Relaxed structures from a DFT study of CO on N's site in free-standing monolayer h-BN

They can include metastable forms and reference structures, such as a clean host or a free molecule. Learned potentials proposed many of the starting structures, and made any amorphous part.

A slab (B81CN80O, charge -1), relaxed in rev-vdW-DF2:
163
Lattice="22.5838 0 0 -11.2919 19.5581 0 0 0 16" pbc="T T F"
N 0 10.136 6.85
B -1.254 10.86 6.842
B 1.254 10.86 6.843
N -3.763 12.313 6.848
N -1.254 12.311 6.833
N 1.254 12.311 6.834
N 3.763 12.313 6.848
B -2.509 13.037 6.846
B 0 13.035 6.837
B 2.509 13.037 6.847
B 10.037 -0.002 6.949
B 12.547 -0.002 6.949
N 11.292 3.622 6.943
B 10.037 4.346 6.944
B 12.547 4.346 6.945
N 10.037 5.796 6.921
N 12.546 5.796 6.922
B 8.781 6.52 6.92
B 11.292 6.521 6.907
B 13.803 6.52 6.92
N -3.764 7.965 6.912
N -1.254 7.961 6.917
N 1.254 7.961 6.917
N 3.764 7.965 6.911
N 6.273 7.968 6.902
N 8.783 7.97 6.891
N 11.292 7.971 6.886
N 13.801 7.97 6.891
N 16.311 7.968 6.902
B -5.016 8.69 6.889
B -2.507 8.685 6.891
B 0 8.683 6.892
B 2.507 8.685 6.89
B 5.016 8.69 6.889
B 7.526 8.694 6.885
B 10.037 8.697 6.881
B 12.547 8.697 6.881
B 15.057 8.694 6.885
N -5.018 10.14 6.86
N -2.508 10.137 6.852
N 2.508 10.137 6.852
N 5.018 10.14 6.86
N 7.528 10.143 6.868
N 10.037 10.146 6.873
N 12.547 10.146 6.873
N 15.056 10.143 6.868
B -6.272 10.868 6.863
B -3.762 10.863 6.851
B 3.762 10.863 6.851
B 6.272 10.868 6.864
B 8.782 10.873 6.875
B 11.292 10.875 6.88
B 13.802 10.873 6.874
N -6.272 12.316 6.869
N 6.272 12.316 6.87
N 8.782 12.32 6.891
N 11.292 12.321 6.902
N 13.802 12.32 6.89
B -7.527 13.046 6.897
B -5.018 13.04 6.87
B 5.018 13.04 6.871
B 7.527 13.046 6.898
B 10.037 13.053 6.921
B 12.546 13.053 6.921
N -7.525 14.49 6.94
N -5.016 14.488 6.899
N -2.508 14.485 6.865
N 0 14.484 6.851
N 2.508 14.485 6.865
N 5.016 14.488 6.9
N 7.525 14.49 6.941
B -3.763 15.212 6.901
B -1.254 15.21 6.869
B 1.254 15.21 6.87
B 3.763 15.212 6.902
N -3.761 16.659 6.942
N -1.254 16.658 6.896
N 1.254 16.658 6.897
N 3.761 16.659 6.944
B -2.509 17.383 6.933
B 0 17.383 6.906
B 2.509 17.383 6.934
N 0 18.832 6.929
N 7.533 1.447 7.033
N 10.038 1.448 6.958
N 12.545 1.448 6.958
N 15.051 1.447 7.035
B 8.782 2.171 6.987
B 11.292 2.172 6.952
B 13.802 2.171 6.988
N 8.784 3.622 6.974
N 13.8 3.622 6.975
B 7.526 4.345 6.998
B 15.058 4.345 6.999
N -2.512 5.792 7.037
N 2.512 5.792 7.037
N 5.02 5.793 7.004
N 7.529 5.795 6.955
N 15.055 5.795 6.956
N 17.564 5.793 7.005
B -3.761 6.513 6.982
B -1.252 6.507 7.005
B 1.252 6.507 7.005
B 3.761 6.513 6.982
B 6.27 6.517 6.952
B 16.313 6.517 6.952
N 10.036 14.495 6.979
N 12.547 14.495 6.979
B -8.781 15.224 7
B -6.273 15.217 6.951
B 6.273 15.217 6.952
B 8.781 15.224 7
B 11.292 15.234 7.038
N -6.268 16.662 7.02
N 6.268 16.661 7.021
B -5.018 17.385 7.012
B 5.018 17.385 7.013
N -2.507 18.832 6.962
N 2.507 18.832 6.963
B -3.764 19.556 7.022
B 3.764 19.556 7.023
B 6.274 2.17 7.102
B 16.31 2.17 7.103
N 6.278 3.622 7.07
N 16.306 3.622 7.071
B 5.016 4.341 7.096
B 17.568 4.341 7.097
N 0 5.785 7.068
N -8.774 16.661 7.092
N 8.774 16.661 7.093
B -7.527 17.392 7.121
B 7.527 17.392 7.122
N -5.013 18.832 7.068
N 5.013 18.832 7.069
N 5.032 1.447 7.204
N 17.552 1.447 7.206
N 3.773 3.623 7.217
N 18.81 3.623 7.218
B 0 4.33 7.246
B 2.509 4.341 7.181
B 20.075 4.341 7.182
N 11.292 16.666 7.165
B -10.029 17.402 7.224
B 10.029 17.402 7.225
N -7.517 18.833 7.246
N 7.517 18.833 7.247
B -6.273 19.555 7.18
B 6.273 19.555 7.182
B 3.772 2.167 7.33
B 18.812 2.167 7.331
N -1.269 3.629 7.32
N 1.269 3.629 7.32
N -10.011 18.812 7.436
N 10.012 18.812 7.437
B -8.784 19.553 7.442
B 8.784 19.553 7.443
N 2.547 1.454 7.557
N 20.037 1.454 7.558
B 1.299 2.205 7.701
B 21.285 2.205 7.702
B 11.292 19.464 7.885
C 0 1.567 8.132
O 0 0.513 9.167
